Relaxed point defects in KYTe2 (R-3m)

Each is one defect in a periodic cell, named by the atoms that it adds and removes. Nearby atoms may have rearranged, and its site needn't be the most stable one. Unless it was free, the lattice is the bulk crystal's, which may come from another functional.

One Te vacancy (K12Te23Y12, charge +2), relaxed in r2SCAN:
47
Lattice="-8.9843 2.5936 -8.1724 -2.2461 -9.0774 -8.1724 -11.2304 1.2968 8.1724" pbc="T T T"
K -11.226 -6.48 -16.332
Y -11.218 -3.59 -12.446
Te -13.419 -2.622 -10.559
Te -6.795 -6.522 -10.542
Te -9.045 -2.62 -10.543
K -17.98 -5.165 -8.188
K -4.502 -5.205 -8.176
K -11.206 -1.271 -8.16
K -6.76 -1.295 -8.175
K -13.571 -5.128 -8.089
K -8.898 -5.135 -8.08
Te -13.619 -0.081 -5.892
Te -8.975 -7.788 -5.81
Te -15.767 -3.895 -5.776
Te -11.235 -3.875 -5.809
Te -6.701 -3.869 -5.776
Te -4.416 -7.822 -5.683
Te -20.28 -3.929 -5.694
Te -8.985 0.088 -5.68
Y -11.51 1.138 -4.281
Y -6.474 1.156 -4.273
Y -15.666 -6.481 -4.064
Y -11.211 -6.471 -4.102
Y -6.738 -6.478 -4.094
Y -13.518 -2.643 -4.071
Y -8.979 -2.596 -4.094
Y -15.786 1.289 -4.071
Y -17.986 -2.603 -4.049
Y -4.481 -2.585 -4.038
Te -13.46 -5.19 -2.357
Te -8.979 -5.184 -2.389
Te -15.74 -1.306 -2.364
Te -11.219 -1.253 -2.408
Te -2.227 -1.285 -2.362
Te -6.734 -1.233 -2.385
Te -17.966 2.61 -2.359
Te -13.434 2.582 -2.406
K -6.798 -3.925 -0.057
K -13.433 0.025 -0.103
K -11.218 -3.907 -0.014
K -4.457 0.009 0.013
K -8.98 -0.111 0.085
Te -13.466 -2.452 2.289
Te -15.594 1.239 2.289
Te -9.011 -2.626 2.399
Te -11.211 1.309 2.359
Y -11.202 -1.248 4.108

One Y vacancy (K12Te24Y11, charge -2, atomic moments summing to 0.6 μB), relaxed in r2SCAN:
47
Lattice="-8.9843 2.5936 -8.1724 -2.2461 -9.0774 -8.1724 -11.2304 1.2968 8.1724" pbc="T T T"
Y -11.231 -3.89 -12.263
Te -6.746 -6.49 -10.562
Te -8.986 -2.616 -10.562
Te -11.221 -6.481 -10.544
Te -13.442 -2.599 -10.549
K -18.001 -5.172 -8.255
K -4.523 -5.186 -8.178
K -15.661 -1.267 -8.159
K -11.217 -1.27 -8.172
K -6.748 -1.333 -8.182
K -13.441 -5.209 -8.098
K -9.015 -5.209 -8.103
Te -8.891 -7.821 -5.812
Te -4.483 -7.783 -5.79
Te -20.22 -3.901 -5.809
Te -15.743 -3.894 -5.828
Te -6.727 -3.887 -5.8
Te -11.212 -3.792 -5.825
Te -13.47 0.011 -5.772
Te -8.98 0.013 -5.791
Y -15.652 -6.502 -4.124
Y -6.806 -6.475 -4.056
Y -13.429 -2.663 -4.104
Y -9.016 -2.657 -4.07
Y -17.959 -2.596 -4.093
Y -4.491 -2.597 -4.09
Y -11.236 1.291 -4.088
Y -6.735 1.288 -4.09
Y -15.767 1.358 -4.075
Te -13.566 -5.157 -2.369
Te -15.726 -1.316 -2.408
Te -11.224 -1.276 -2.357
Te -6.726 -1.274 -2.376
Te -2.255 -1.309 -2.379
Te -17.984 2.489 -2.354
Te -13.452 2.588 -2.352
Te -8.861 -5.116 -2.316
K -13.443 -7.767 -0.076
K -11.227 -3.932 -0.082
K -13.535 -0.038 -0.022
K -4.459 -0.008 -0.002
K -8.984 0.032 0.073
Te -8.987 -2.623 2.349
Te -11.35 1.216 2.308
Te -13.486 -2.623 2.367
Te -15.755 1.294 2.367
Y -11.196 -1.243 4.062

One interstitial Te atom (K12Te25Y12, charge -2), loosely relaxed in r2SCAN:
49
Lattice="-8.9843 2.5936 -8.1724 -2.2461 -9.0774 -8.1724 -11.2304 1.2968 8.1724" pbc="T T T"
K -11.22 -6.479 -16.3
Y -11.259 -4.023 -12.01
Te -6.718 -6.495 -10.505
Te -8.983 -2.573 -10.503
Te -13.477 -2.521 -10.498
Te -11.398 -6.582 -10.312
K -4.51 -5.219 -8.187
K -6.777 -1.298 -8.188
K -18.005 -5.177 -8.132
K -8.994 -5.193 -8.137
K -13.552 -5.112 -8.116
K -15.661 -1.262 -8.097
K -11.221 -1.284 -8.137
Te -15.762 -3.91 -5.797
Te -6.699 -3.869 -5.84
Te -4.491 -7.85 -5.739
Te -8.891 -7.738 -5.744
Te -20.302 -3.941 -5.685
Te -11.146 -3.83 -5.744
Te -13.501 -0.013 -5.75
Te -9.045 0.035 -5.738
Y -4.316 -2.488 -4.309
Y -15.693 -6.626 -4.246
Y -6.66 -6.409 -4.086
Y -18.085 -2.661 -4.082
Y -13.473 -2.663 -4.112
Y -8.878 -2.563 -4.088
Y -15.78 1.334 -4.111
Y -11.249 1.287 -4.064
Y -11.059 -6.384 -3.847
Y -6.866 1.338 -3.838
Te -15.839 -1.368 -2.492
Te -11.156 -1.392 -2.423
Te -13.521 2.702 -2.419
Te -13.489 -5.177 -2.337
Te -8.813 -5.087 -2.262
Te -6.677 -1.334 -2.323
Te -17.966 2.576 -2.338
Te -2.226 -1.283 -2.24
K -13.541 -0.04 -0.799
K -11.24 -3.924 0.042
K -4.477 0.003 0.037
K -8.952 -0.104 0.056
Te -13.402 0.046 2.195
Te -9.02 -2.619 2.377
Te -16.248 1.546 2.445
Te -10.65 1.628 2.443
Te -13.521 -3.167 2.451
Y -11.341 -1.199 3.924

One interstitial Te atom (K12Te25Y12, charge -1, atomic moments summing to 0.7 μB), loosely relaxed in r2SCAN:
49
Lattice="-8.9843 2.5936 -8.1724 -2.2461 -9.0774 -8.1724 -11.2304 1.2968 8.1724" pbc="T T T"
K -11.231 -6.487 -16.289
Y -11.28 -3.992 -12.1
Te -6.762 -6.501 -10.522
Te -9.014 -2.596 -10.528
Te -13.472 -2.519 -10.514
Te -11.357 -6.556 -10.387
K -4.557 -5.236 -8.191
K -13.547 -5.092 -8.176
K -6.82 -1.334 -8.196
K -17.993 -5.201 -8.125
K -9.007 -5.198 -8.132
K -15.672 -1.269 -8.095
K -11.232 -1.306 -8.124
Te -4.509 -7.838 -5.752
Te -15.757 -3.925 -5.795
Te -6.702 -3.872 -5.806
Te -13.507 -0.016 -5.759
Te -9.047 0.012 -5.752
Te -8.916 -7.741 -5.729
Te -20.302 -3.943 -5.735
Te -11.16 -3.858 -5.732
Y -4.34 -2.504 -4.215
Y -15.705 -6.531 -4.111
Y -6.68 -6.429 -4.077
Y -18.093 -2.66 -4.111
Y -13.479 -2.65 -4.112
Y -8.903 -2.575 -4.08
Y -15.775 1.32 -4.109
Y -11.257 1.281 -4.066
Y -6.857 1.305 -3.92
Y -11.051 -6.384 -3.813
Te -15.867 -1.382 -2.505
Te -11.183 -1.373 -2.407
Te -13.52 2.661 -2.402
Te -13.486 -5.172 -2.314
Te -6.669 -1.334 -2.341
Te -17.965 2.572 -2.315
Te -8.83 -5.103 -2.242
Te -2.229 -1.285 -2.219
K -13.629 -0.106 -0.721
K -11.246 -3.91 0.047
K -8.923 -0.117 -0.011
K -4.499 0.004 0.05
Te -13.116 0.25 2.252
Te -13.568 -3.016 2.403
Te -9.032 -2.604 2.377
Te -16.157 1.424 2.403
Te -10.569 1.658 2.352
Y -11.277 -1.239 4.037

One interstitial K atom (K13Te24Y12, charge +1), relaxed in r2SCAN:
49
Lattice="-8.9843 2.5936 -8.1724 -2.2461 -9.0774 -8.1724 -11.2304 1.2968 8.1724" pbc="T T T"
Y -11.247 -3.933 -12.245
Te -6.763 -6.491 -10.587
Te -9.002 -2.613 -10.586
Te -11.258 -6.501 -10.526
Te -13.479 -2.613 -10.531
K -4.497 -5.653 -8.266
K -7.141 -1.066 -8.265
K -17.977 -5.177 -8.18
K -13.456 -5.152 -8.164
K -8.979 -5.184 -8.204
K -15.729 -1.301 -8.166
K -11.269 -1.3 -8.178
Te -8.962 -7.751 -5.831
Te -4.506 -7.831 -5.762
Te -20.256 -3.915 -5.821
Te -15.727 -3.909 -5.831
Te -11.193 -3.883 -5.83
Te -6.757 -3.9 -5.766
Te -13.474 0.002 -5.823
Te -9.039 0.015 -5.764
Y -18.007 -2.616 -4.159
Y -13.453 -2.611 -4.156
Y -15.725 1.327 -4.157
Y -15.693 -6.461 -4.091
Y -11.174 -6.451 -4.098
Y -6.743 -6.493 -4.076
Y -8.995 -2.592 -4.076
Y -11.267 1.277 -4.061
Y -6.783 1.301 -4.074
Y -4.48 -2.587 -3.936
Te -15.734 -1.302 -2.57
Te -13.433 -5.18 -2.405
Te -8.962 -5.174 -2.367
Te -11.231 -1.333 -2.385
Te -6.756 -1.292 -2.358
Te -2.208 -1.274 -2.353
Te -17.941 2.627 -2.407
Te -13.509 2.612 -2.384
K -13.063 0.24 -0.065
K -13.465 -7.773 -0.001
K -11.225 -3.902 -0.006
K -8.944 -0.002 0.007
K -4.515 -0.031 -0.005
K -15.709 -1.293 0.567
Te -9.004 -2.587 2.342
Te -13.448 -2.617 2.418
Te -15.727 1.331 2.416
Te -11.173 1.328 2.411
Y -11.197 -1.284 4.083

One interstitial Y atom (K12Te24Y13, charge +3), loosely relaxed in r2SCAN:
49
Lattice="-8.9843 2.5936 -8.1724 -2.2461 -9.0774 -8.1724 -11.2304 1.2968 8.1724" pbc="T T T"
Y -11.286 -4.006 -12.273
Te -6.797 -6.582 -10.656
Te -9.099 -2.598 -10.652
Te -13.482 -2.631 -10.571
Te -11.283 -6.514 -10.534
K -4.533 -5.807 -8.381
K -7.294 -1.02 -8.379
K -9.002 -5.198 -8.252
K -22.427 -5.166 -8.167
K -17.945 -5.118 -8.2
K -15.742 -1.307 -8.152
K -11.33 -1.285 -8.161
K -13.468 -5.119 -8.141
Te -6.676 -3.852 -5.91
Te -4.516 -7.865 -5.798
Te -8.941 -7.774 -5.838
Te -20.243 -3.906 -5.824
Te -11.201 -3.854 -5.839
Te -9.069 0.021 -5.798
Te -15.731 -3.857 -5.738
Te -13.549 -0.042 -5.724
Y -6.726 -6.538 -4.11
Y -15.616 -6.435 -4.088
Y -11.133 -6.427 -4.137
Y -18.057 -2.644 -4.089
Y -13.42 -2.631 -4.082
Y -9.025 -2.557 -4.109
Y -11.287 1.264 -4.076
Y -6.866 1.306 -4.101
Y -15.729 1.362 -4.082
Y -4.461 -2.576 -3.788
Te -13.382 -5.204 -2.401
Te -8.903 -5.141 -2.449
Te -11.189 -1.342 -2.387
Te -6.773 -1.284 -2.398
Te -2.179 -1.258 -2.367
Te -13.496 2.65 -2.387
Te -17.938 2.687 -2.401
Te -15.735 -1.306 -2.152
K -12.932 0.312 -0.151
K -11.16 -3.904 -0.029
K -4.532 -0.093 0.012
K -8.92 -0.027 0.03
Y -15.704 -1.288 0.846
Te -13.516 -2.565 2.296
Te -15.717 1.248 2.294
Te -8.963 -2.617 2.432
Te -11.152 1.342 2.397
Y -11.136 -1.23 4.085

One interstitial Y atom (K12Te24Y13, charge +2, atomic moments summing to 0.7 μB), loosely relaxed in r2SCAN:
49
Lattice="-8.9843 2.5936 -8.1724 -2.2461 -9.0774 -8.1724 -11.2304 1.2968 8.1724" pbc="T T T"
Y -11.293 -3.976 -12.269
Te -6.795 -6.567 -10.638
Te -13.484 -2.632 -10.561
Te -9.087 -2.603 -10.637
Te -11.28 -6.514 -10.542
K -4.528 -5.778 -8.37
K -7.27 -1.028 -8.368
K -22.43 -5.169 -8.167
K -9.021 -5.209 -8.25
K -17.95 -5.102 -8.204
K -15.728 -1.299 -8.163
K -11.341 -1.278 -8.18
K -13.467 -5.115 -8.145
Te -6.741 -3.89 -5.911
Te -4.516 -7.861 -5.802
Te -8.94 -7.785 -5.829
Te -20.242 -3.905 -5.809
Te -11.211 -3.849 -5.83
Te -9.07 0.019 -5.8
Te -15.725 -3.858 -5.736
Te -13.539 -0.037 -5.722
Y -15.645 -6.469 -4.091
Y -6.717 -6.504 -4.11
Y -11.136 -6.429 -4.138
Y -18.041 -2.635 -4.078
Y -13.431 -2.625 -4.069
Y -8.988 -2.566 -4.112
Y -15.73 1.348 -4.069
Y -11.283 1.268 -4.072
Y -6.843 1.285 -4.097
Y -4.471 -2.584 -3.939
Te -13.391 -5.21 -2.406
Te -8.919 -5.147 -2.437
Te -11.179 -1.341 -2.389
Te -6.774 -1.285 -2.39
Te -2.182 -1.258 -2.355
Te -17.948 2.681 -2.406
Te -13.492 2.656 -2.388
Te -15.733 -1.308 -2.14
K -12.951 0.301 -0.151
K -11.15 -3.914 -0.032
K -4.529 -0.107 -0.008
K -8.915 -0.031 0.025
Y -15.703 -1.282 0.931
Te -13.444 -2.595 2.285
Te -15.709 1.328 2.281
Te -8.963 -2.614 2.436
Te -11.153 1.34 2.389
Y -11.182 -1.239 4.082

Te in place of one K atom (K11Te25Y12, charge +1), relaxed in r2SCAN:
48
Lattice="-8.9843 2.5936 -8.1724 -2.2461 -9.0774 -8.1724 -11.2304 1.2968 8.1724" pbc="T T T"
Y -11.163 -3.882 -12.229
Te -6.746 -6.496 -10.555
Te -13.449 -2.573 -10.565
Te -11.23 -6.48 -10.51
Te -8.937 -2.591 -10.53
Te -3.335 -8.451 -8.806
K -18.048 -5.191 -8.159
K -13.486 -5.194 -8.161
K -9.021 -5.187 -8.175
K -15.689 -1.342 -8.203
K -6.793 -1.187 -8.155
K -4.528 -5.142 -8.14
K -11.171 -1.342 -8.112
Te -8.899 -7.822 -5.853
Te -20.242 -3.903 -5.791
Te -15.72 -3.912 -5.781
Te -6.809 -3.896 -5.822
Te -13.449 0.019 -5.821
Te -9.012 -0.014 -5.754
Te -4.425 -7.812 -5.738
Te -11.304 -3.933 -5.703
Y -11.093 -6.606 -4.16
Y -4.658 -2.637 -4.153
Y -15.776 -6.474 -4.117
Y -6.729 -6.49 -4.066
Y -17.993 -2.633 -4.092
Y -13.543 -2.467 -4.132
Y -15.685 1.286 -4.074
Y -6.784 1.306 -4.094
Y -9.037 -2.592 -4.05
Y -11.197 1.266 -4.032
Te -13.334 -5.281 -2.394
Te -8.968 -5.22 -2.379
Te -2.108 -1.388 -2.391
Te -15.736 -1.298 -2.355
Te -6.753 -1.309 -2.361
Te -17.927 2.576 -2.412
Te -13.457 2.604 -2.371
Te -11.291 -1.351 -2.332
K -13.488 0.019 0.025
K -9.004 -0.016 -0.004
K -4.51 -0.004 -0.04
K -11.216 -3.936 0.072
Te -8.894 -2.646 2.326
Te -15.732 1.283 2.402
Te -11.224 1.285 2.402
Te -13.485 -2.532 2.458
Y -11.049 -1.361 4.013

Te in place of one K atom (K11Te25Y12, charge +3), relaxed in r2SCAN:
48
Lattice="-8.9843 2.5936 -8.1724 -2.2461 -9.0774 -8.1724 -11.2304 1.2968 8.1724" pbc="T T T"
Y -11.216 -3.887 -12.324
Te -11.229 -6.483 -10.632
Te -6.798 -6.436 -10.609
Te -13.5 -2.658 -10.639
Te -8.972 -2.663 -10.607
K -13.458 -5.224 -8.173
K -9.051 -5.224 -8.195
K -4.529 -5.128 -8.174
K -11.274 -1.419 -8.21
K -6.706 -1.354 -8.172
K -17.844 -5.214 -8.138
Te -4.314 -7.895 -6.093
Te -20.38 -3.993 -6.093
Te -8.996 0.189 -6.075
Te -6.797 -3.922 -5.835
Te -13.473 0.011 -5.828
Te -9.038 -7.81 -5.734
Te -15.66 -3.901 -5.708
Te -11.287 -3.925 -5.728
Y -6.729 1.297 -4.151
Y -6.852 -6.451 -4.068
Y -9.015 -2.69 -4.077
Y -4.61 -2.667 -4.137
Y -13.449 -2.475 -4.11
Y -15.624 1.271 -4.1
Y -11.195 1.313 -4.145
Y -15.736 -6.494 -4.022
Y -11.264 -6.508 -4.03
Y -17.852 -2.525 -4.04
Te -6.798 -1.293 -2.462
Te -11.181 -1.266 -2.441
Te -13.423 2.623 -2.448
Te -8.996 -5.187 -2.349
Te -15.668 -1.267 -2.342
Te -13.467 -5.399 -2.078
Te -2.082 -1.204 -2.082
Te -18.13 2.696 -2.098
Te -13.478 -7.778 -0.005
K -6.738 -3.893 -0.001
K -11.188 -3.772 0.038
K -13.413 0.036 0.019
K -9.004 0.032 -0.003
K -4.617 0.026 -0.041
Te -13.488 -2.525 2.432
Te -15.665 1.244 2.433
Te -8.961 -2.536 2.457
Te -11.234 1.294 2.458
Y -11.241 -1.303 4.147

Te in place of one K atom (K11Te25Y12, charge -1), loosely relaxed in r2SCAN:
48
Lattice="-8.9843 2.5936 -8.1724 -2.2461 -9.0774 -8.1724 -11.2304 1.2968 8.1724" pbc="T T T"
Y -11.116 -3.866 -12.177
Te -6.711 -6.49 -10.572
Te -11.176 -6.49 -10.48
Te -13.424 -2.565 -10.535
Te -8.906 -2.528 -10.531
K -4.394 -5.473 -8.178
K -18.082 -5.19 -8.176
K -13.45 -5.15 -8.187
K -8.945 -5.137 -8.188
K -15.67 -1.322 -8.199
K -11.147 -1.01 -8.166
Te -15.73 -3.872 -5.852
Te -11.202 -3.836 -5.86
Te -8.976 -7.743 -5.767
Te -20.219 -3.9 -5.76
Te -6.714 -3.926 -5.834
Te -13.474 0.039 -5.768
Te -8.938 -0.034 -5.677
Te -4.401 -7.775 -5.56
Y -4.51 -2.624 -4.152
Y -15.678 -6.436 -4.132
Y -11.238 -6.449 -4.124
Y -17.956 -2.612 -4.093
Y -13.47 -2.571 -4.128
Y -8.976 -2.616 -4.096
Y -15.715 1.299 -4.053
Y -6.724 1.297 -4.08
Y -6.74 -6.473 -4.037
Y -11.189 1.247 -4.024
Te -2.155 -1.321 -2.636
Te -13.427 -5.134 -2.502
Te -8.98 -5.194 -2.363
Te -6.719 -1.352 -2.4
Te -15.719 -1.322 -2.357
Te -17.98 2.624 -2.436
Te -11.227 -1.35 -2.342
Te -13.474 2.593 -2.333
K -11.278 -4.014 -0.007
K -13.489 -0.03 -0.001
K -8.978 -0.023 -0.019
K -4.825 0.017 0.005
Te -1.632 -0.041 -0.042
K -17.993 0.114 0.011
Te -8.909 -2.631 2.303
Te -11.193 1.32 2.287
Te -13.45 -2.619 2.363
Te -15.709 1.299 2.363
Y -11.104 -1.305 3.966

Te in place of one K atom (K11Te25Y12, charge -3), relaxed in r2SCAN:
48
Lattice="-8.9843 2.5936 -8.1724 -2.2461 -9.0774 -8.1724 -11.2304 1.2968 8.1724" pbc="T T T"
Te -13.463 -5.222 -13.594
Y -11.229 -3.889 -12.041
Te -6.604 -6.52 -10.511
Te -8.944 -2.471 -10.506
Te -13.454 -2.481 -10.434
Te -11.228 -6.49 -10.295
K -18.552 -5.168 -8.182
K -13.541 -5.089 -8.174
K -8.852 -5.121 -8.186
K -10.973 -0.822 -8.165
Te -8.836 -7.794 -5.911
Te -15.846 -3.858 -5.918
Te -11.158 -3.757 -5.921
Te -6.712 -3.88 -5.804
Te -13.418 0.04 -5.808
Te -20.291 -3.938 -5.458
Te -9.004 0.037 -5.454
Y -15.727 -6.481 -4.302
Y -11.194 -6.462 -4.34
Y -13.508 -2.583 -4.175
Y -15.735 1.26 -4.162
Y -4.472 -2.585 -4.131
Y -6.738 -6.461 -4.006
Y -17.994 -2.614 -4.046
Y -8.958 -2.599 -4.021
Y -6.734 1.297 -3.875
Y -11.273 1.272 -3.839
Te -13.464 -5.213 -2.771
Te -2.187 -1.263 -2.693
Te -9.053 -5.22 -2.378
Te -15.749 -1.32 -2.37
Te -11.302 -1.436 -2.269
Te -6.63 -1.334 -2.27
Te -13.637 2.593 -2.26
Te -13.406 -7.638 0.011
K -15.434 -4.376 -0.002
K -11.521 -4.41 -0.016
K -6.744 -3.89 -0.002
K -13.602 -0.08 0.009
K -8.926 -0.113 0.001
K -3.919 -0.004 0.014
K -18.217 0.444 -0.002
Te -11.237 1.288 2.124
Te -13.514 -2.722 2.342
Te -9.015 -2.715 2.265
Te -15.849 1.325 2.34
Y -11.232 -1.304 3.881
Te -9.006 0.023 5.434

Te in place of one K atom (K11Te25Y12, charge +2, atomic moments summing to 0.6 μB), relaxed in r2SCAN:
48
Lattice="-8.9843 2.5936 -8.1724 -2.2461 -9.0774 -8.1724 -11.2304 1.2968 8.1724" pbc="T T T"
Y -11.288 -3.865 -12.262
Te -11.232 -6.473 -10.578
Te -6.777 -6.464 -10.609
Te -8.963 -2.661 -10.615
Te -13.509 -2.576 -10.555
K -17.96 -5.185 -8.154
K -13.477 -5.207 -8.171
K -9.011 -5.21 -8.193
K -4.494 -5.201 -8.159
K -11.243 -1.395 -8.182
Te -20.459 -3.957 -6.05
Te -9.05 0.234 -6.021
Te -8.97 -7.805 -5.806
Te -4.532 -7.76 -5.817
Te -6.782 -3.885 -5.827
Te -13.465 0.002 -5.814
Te -15.665 -3.924 -5.72
Te -11.276 -3.926 -5.736
Y -11.192 -6.559 -4.094
Y -6.785 -6.475 -4.074
Y -9.012 -2.669 -4.08
Y -17.867 -2.559 -4.055
Y -4.602 -2.635 -4.126
Y -13.454 -2.487 -4.113
Y -15.679 1.291 -4.101
Y -6.765 1.317 -4.142
Y -11.256 1.363 -4.081
Y -15.706 -6.518 -4.033
Te -8.996 -5.177 -2.371
Te -15.683 -1.305 -2.354
Te -11.201 -1.268 -2.428
Te -6.79 -1.273 -2.443
Te -17.923 2.563 -2.364
Te -13.487 2.617 -2.374
Te -13.41 -5.463 -2.118
Te -2.002 -1.24 -2.126
Te -13.487 -7.765 -0.019
K -6.739 -3.894 -0.003
K -11.214 -3.796 0.013
K -17.974 0.018 -0.014
K -13.454 0.025 0.018
K -8.986 0.016 -0.005
K -4.5 0.003 -0.028
Te -8.95 -2.615 2.377
Te -13.499 -2.528 2.44
Te -15.686 1.273 2.432
Te -11.228 1.285 2.407
Y -11.169 -1.327 4.083

Te in place of one Y atom (K12Te25Y11, charge -3), loosely relaxed in r2SCAN:
48
Lattice="-8.9843 2.5936 -8.1724 -2.2461 -9.0774 -8.1724 -11.2304 1.2968 8.1724" pbc="T T T"
Y -11.172 -3.845 -12.234
Te -8.969 -2.516 -10.579
Te -11.234 -6.462 -10.52
Te -13.363 -2.561 -10.488
Te -6.886 -6.397 -10.449
K -17.931 -5.17 -8.186
K -11.154 -1.188 -8.163
K -4.521 -5.181 -8.118
K -6.78 -1.438 -8.092
K -15.617 -1.275 -8.133
K -13.361 -5.223 -8.016
K -9.1 -5.216 -8.013
Te -8.586 -7.868 -5.817
Te -20.207 -3.89 -5.799
Te -15.76 -3.857 -5.77
Te -11.18 -3.643 -5.835
Te -4.42 -7.76 -5.749
Te -6.685 -3.906 -5.732
Te -13.463 0.006 -5.728
Te -8.968 0.035 -5.745
Te -11.651 -7.521 -5.543
Y -13.431 -2.674 -4.084
Y -4.403 -2.573 -4.078
Y -18.028 -2.538 -4.093
Y -11.223 1.313 -4.066
Y -6.763 1.303 -4.051
Y -8.997 -2.667 -4.045
Y -15.75 1.372 -4.031
Y -6.709 -6.45 -3.938
Y -15.822 -6.322 -3.886
Te -15.776 -1.345 -2.449
Te -6.651 -1.289 -2.375
Te -2.173 -1.253 -2.36
Te -13.592 -5.127 -2.297
Te -8.835 -5.119 -2.276
Te -11.221 -1.291 -2.348
Te -13.409 2.582 -2.289
Te -17.862 2.362 -2.114
K -13.712 -0.205 -0.228
K -11.219 -3.94 -0.062
K -8.893 -0.114 -0.141
K -13.38 -7.756 -0.044
K -4.343 -0.044 -0.015
Te -12.151 1.271 2.139
Te -8.949 -2.612 2.327
Te -13.41 -2.584 2.397
Te -15.82 1.323 2.428
Y -10.976 -0.917 3.954

Te in place of one Y atom (K12Te25Y11, charge -2, atomic moments summing to 0.6 μB), relaxed in r2SCAN:
48
Lattice="-8.9843 2.5936 -8.1724 -2.2461 -9.0774 -8.1724 -11.2304 1.2968 8.1724" pbc="T T T"
Y -11.19 -3.852 -12.252
Te -8.97 -2.522 -10.586
Te -11.235 -6.455 -10.511
Te -6.855 -6.414 -10.478
Te -13.374 -2.543 -10.51
K -17.94 -5.149 -8.189
K -15.641 -1.266 -8.165
K -11.162 -1.2 -8.162
K -4.521 -5.184 -8.133
K -13.429 -5.115 -8.109
K -9.04 -5.135 -8.081
K -6.76 -1.432 -8.073
Te -8.636 -7.865 -5.861
Te -11.202 -3.718 -5.854
Te -4.457 -7.763 -5.755
Te -20.216 -3.887 -5.803
Te -15.754 -3.853 -5.782
Te -8.971 0.032 -5.759
Te -6.689 -3.899 -5.74
Te -13.455 0.001 -5.749
Te -11.564 -7.584 -4.994
Y -13.418 -2.674 -4.086
Y -9.013 -2.67 -4.059
Y -18.011 -2.559 -4.102
Y -4.429 -2.555 -4.077
Y -15.73 1.317 -4.072
Y -11.222 1.31 -4.065
Y -6.762 1.301 -4.065
Y -6.712 -6.432 -3.948
Y -15.799 -6.336 -3.932
Te -15.765 -1.333 -2.437
Te -6.694 -1.269 -2.367
Te -2.167 -1.258 -2.391
Te -13.595 -5.134 -2.315
Te -8.864 -5.137 -2.312
Te -11.212 -1.28 -2.343
Te -13.44 2.584 -2.319
Te -17.876 2.348 -2.137
K -13.674 -0.168 -0.194
K -11.223 -3.943 -0.083
K -4.353 -0.057 -0.05
K -13.414 -7.747 -0.03
K -8.954 0.008 0.003
Te -11.911 1.289 2.12
Te -8.957 -2.622 2.307
Te -13.432 -2.586 2.381
Te -15.765 1.329 2.403
Y -11.053 -1.097 3.983

K in place of one Te atom (K13Te23Y12, charge +1), relaxed in r2SCAN:
48
Lattice="-8.9843 2.5936 -8.1724 -2.2461 -9.0774 -8.1724 -11.2304 1.2968 8.1724" pbc="T T T"
Y -11.241 -3.843 -12.514
Te -13.395 -2.696 -10.58
Te -6.849 -6.507 -10.532
Te -9.102 -2.685 -10.542
K -11.282 -5.909 -9.403
K -17.973 -5.201 -8.212
K -11.256 -1.285 -8.195
K -13.92 -5.008 -7.965
K -8.585 -5.027 -7.969
Te -8.988 -7.773 -5.859
Te -4.513 -7.789 -5.907
Te -20.19 -3.895 -5.865
Te -11.233 -3.935 -5.907
Te -8.976 -0.047 -5.896
Te -13.48 -0.013 -5.834
Te -15.83 -3.834 -5.7
Te -6.62 -3.843 -5.735
Y -11.184 1.285 -4.236
Y -6.794 1.292 -4.188
Y -15.754 -6.477 -4.073
Y -11.231 -6.493 -4.119
Y -6.708 -6.499 -4.121
Y -13.468 -2.588 -4.096
Y -8.974 -2.603 -4.125
Y -15.7 1.294 -4.1
Y -18.035 -2.597 -4.018
Y -4.453 -2.558 -4.036
Te -13.466 -5.178 -2.405
Te -8.964 -5.199 -2.421
Te -15.708 -1.287 -2.382
Te -11.186 -1.251 -2.438
Te -6.761 -1.26 -2.407
Te -2.214 -1.287 -2.369
Te -17.95 2.579 -2.405
Te -13.365 2.59 -2.423
K -15.702 -3.892 -0.054
K -13.466 0.03 -0.054
K -11.203 -3.887 -0.05
K -6.743 -3.895 -0.034
K -17.952 -0.004 -0.038
K -4.505 -0.027 -0.031
K -8.991 -0.256 0.072
Te -13.454 -2.534 2.304
Te -11.235 1.31 2.328
Te -8.982 -2.644 2.42
Te -15.721 1.311 2.366
Y -11.221 -1.3 4.078
K -11.2 1.295 8.136

K in place of one Te atom (K13Te23Y12, charge +3), relaxed in r2SCAN:
48
Lattice="-8.9843 2.5936 -8.1724 -2.2461 -9.0774 -8.1724 -11.2304 1.2968 8.1724" pbc="T T T"
Y -11.203 -3.404 -12.592
K -11.346 -6.364 -10.722
Te -13.365 -2.661 -10.568
Te -6.834 -6.546 -10.511
Te -9.109 -2.64 -10.525
K -22.442 -5.176 -8.153
K -17.975 -5.158 -8.18
K -4.499 -5.198 -8.169
K -6.765 -1.283 -8.162
K -11.209 -1.262 -8.142
K -8.79 -5.076 -7.958
K -13.699 -5.04 -7.956
Te -13.741 -0.153 -5.955
Te -8.964 -7.793 -5.799
Te -11.235 -3.861 -5.798
Te -15.826 -3.885 -5.703
Te -6.656 -3.831 -5.73
Te -4.371 -7.83 -5.646
Te -20.313 -3.943 -5.626
Te -8.973 0.139 -5.63
Y -11.645 1.056 -4.422
Y -6.343 1.095 -4.356
Y -11.201 -6.463 -4.093
Y -6.727 -6.466 -4.096
Y -8.973 -2.586 -4.081
Y -15.642 -6.48 -4.029
Y -13.539 -2.655 -4.041
Y -18.01 -2.605 -3.973
Y -4.454 -2.563 -3.998
Y -15.804 1.283 -4.048
Te -8.971 -5.183 -2.394
Te -11.204 -1.2 -2.429
Te -6.738 -1.194 -2.375
Te -13.36 2.593 -2.43
Te -13.449 -5.185 -2.331
Te -15.741 -1.296 -2.328
Te -2.215 -1.275 -2.325
Te -17.949 2.622 -2.334
K -13.387 0.085 -0.169
K -6.846 -3.957 -0.09
K -11.204 -3.903 -0.016
K -4.455 0.005 0.03
K -8.971 -0.232 0.192
Te -13.445 -2.295 2.218
Te -15.493 1.205 2.251
Te -11.189 1.332 2.371
Te -9.034 -2.662 2.46
Y -11.187 -1.211 4.139
